Relaxed surfaces of TiTaZn2Pt4 (P4/mmm)

Miller indices refer to the conventional cell with roughly a = 4.0 Å, c = 7.6 Å. A slab's termination, or an adsorbate's site, needn't be the most stable one. Unless it was free, the lattice is the bulk crystal's, which may come from another functional.

A (112) slab (20 Pt, 5 Ta, 5 Ti and 10 Zn atoms), relaxed in r2SCAN:
40
Lattice="5.6171 0 0 0 9.4434 0 0 0 23.9733" pbc="T T F"
Zn 0 4.422 7.131
Zn 0 9.117 7.228
Pt 1.387 2.074 7.405
Pt 4.23 2.074 7.405
Pt 1.38 6.753 7.468
Pt 4.238 6.753 7.468
Ta 2.809 4.477 7.609
Ti 2.809 9.195 7.555
Ta 0 1.495 9.555
Ti 0 6.21 9.615
Zn 2.809 1.593 9.679
Zn 2.809 6.32 9.737
Pt 1.396 8.64 9.729
Pt 4.221 8.64 9.729
Pt 1.394 3.93 9.774
Pt 4.223 3.93 9.774
Pt 1.392 2.067 11.976
Pt 4.225 2.067 11.976
Zn 0 4.432 11.987
Ti 2.809 4.432 11.987
Pt 1.392 6.796 11.998
Pt 4.225 6.796 11.998
Zn 0 9.153 11.987
Ta 2.809 9.153 11.987
Pt 1.396 0.223 14.245
Pt 4.221 0.223 14.245
Zn 2.809 2.543 14.236
Pt 1.394 4.934 14.2
Pt 4.223 4.934 14.2
Zn 2.809 7.271 14.295
Ti 0 2.654 14.358
Ta 0 7.369 14.418
Ta 2.809 4.386 16.364
Ti 2.809 9.111 16.418
Pt 1.38 2.111 16.506
Pt 4.238 2.111 16.506
Pt 1.387 6.789 16.568
Pt 4.23 6.789 16.568
Zn 0 9.19 16.745
Zn 0 4.441 16.842

A (113) slab (48 Pt, 12 Ta, 12 Ti and 24 Zn atoms, net moment 1.9 μB), relaxed in r2SCAN with the first 36 atoms held:
96
Lattice="5.6171 0 0 0 22.6819 0 0 0 26.1796" pbc="T T F"
Ti 0 5.081 11.21
Zn 2.809 5.081 11.21
Zn 0 16.422 11.21
Ti 2.809 16.422 11.21
Pt 1.404 7.371 11.653
Pt 4.213 7.371 11.653
Pt 1.404 18.712 11.653
Pt 4.213 18.712 11.653
Ta 0 9.708 12.15
Zn 2.809 9.708 12.15
Zn 0 21.049 12.15
Ta 2.809 21.049 12.15
Pt 1.404 0.705 12.646
Pt 4.213 0.705 12.646
Pt 1.404 12.046 12.646
Pt 4.213 12.046 12.646
Zn 0 2.995 13.09
Ti 2.809 2.995 13.09
Ti 0 14.336 13.09
Zn 2.809 14.336 13.09
Pt 1.404 5.284 13.533
Pt 4.213 5.284 13.533
Pt 1.404 16.625 13.533
Pt 4.213 16.625 13.533
Zn 0 7.622 14.03
Ta 2.809 7.622 14.03
Ta 0 18.963 14.03
Zn 2.809 18.963 14.03
Pt 1.404 9.959 14.526
Pt 4.213 9.959 14.526
Pt 1.404 21.3 14.526
Pt 4.213 21.3 14.526
Ti 0 0.908 14.97
Zn 2.809 0.908 14.97
Zn 0 12.249 14.97
Ti 2.809 12.249 14.97
Pt 1.321 1.278 7.284
Pt 4.297 1.278 7.284
Zn 0 21.478 7.544
Zn 0 3.572 7.691
Ti 2.809 21.992 7.933
Pt 1.415 12.229 7.982
Pt 4.202 12.229 7.982
Zn 2.809 14.455 8.013
Ta 2.809 3.016 8.547
Ta 0 14.305 8.644
Pt 1.395 5.274 9.007
Pt 4.222 5.274 9.007
Pt 1.433 16.55 8.96
Pt 4.184 16.55 8.96
Zn 0 7.495 9.143
Zn 2.809 18.783 9.206
Ti 2.809 7.413 9.387
Ti 0 18.698 9.363
Ta 0 0.781 9.489
Pt 1.409 9.636 9.842
Pt 4.208 9.636 9.842
Pt 1.379 20.987 9.834
Pt 4.238 20.987 9.834
Ta 2.809 11.882 10.116
Zn 0 11.843 10.23
Zn 2.809 0.569 10.366
Pt 1.369 2.776 10.738
Pt 4.248 2.776 10.738
Pt 1.42 14.155 10.827
Pt 4.197 14.155 10.827
Pt 1.388 3.175 15.353
Pt 4.229 3.175 15.353
Pt 1.44 14.554 15.441
Pt 4.178 14.554 15.441
Zn 0 16.761 15.813
Zn 2.809 5.487 15.949
Ta 0 5.448 16.064
Pt 1.4 7.694 16.337
Pt 4.217 7.694 16.337
Pt 1.43 19.026 16.345
Pt 4.188 19.026 16.345
Ta 2.809 16.549 16.691
Ti 0 9.918 16.792
Ti 2.809 21.314 16.817
Zn 2.809 9.835 17.037
Zn 0 21.229 16.974
Pt 1.376 0.78 17.219
Pt 4.241 0.78 17.219
Pt 1.413 12.056 17.173
Pt 4.204 12.056 17.173
Ta 2.809 3.025 17.536
Ta 0 14.314 17.633
Zn 0 2.875 18.167
Pt 1.394 5.101 18.198
Pt 4.223 5.101 18.198
Ti 0 18.02 18.247
Zn 2.809 13.759 18.488
Zn 2.809 18.534 18.636
Pt 1.488 16.052 18.896
Pt 4.129 16.052 18.896
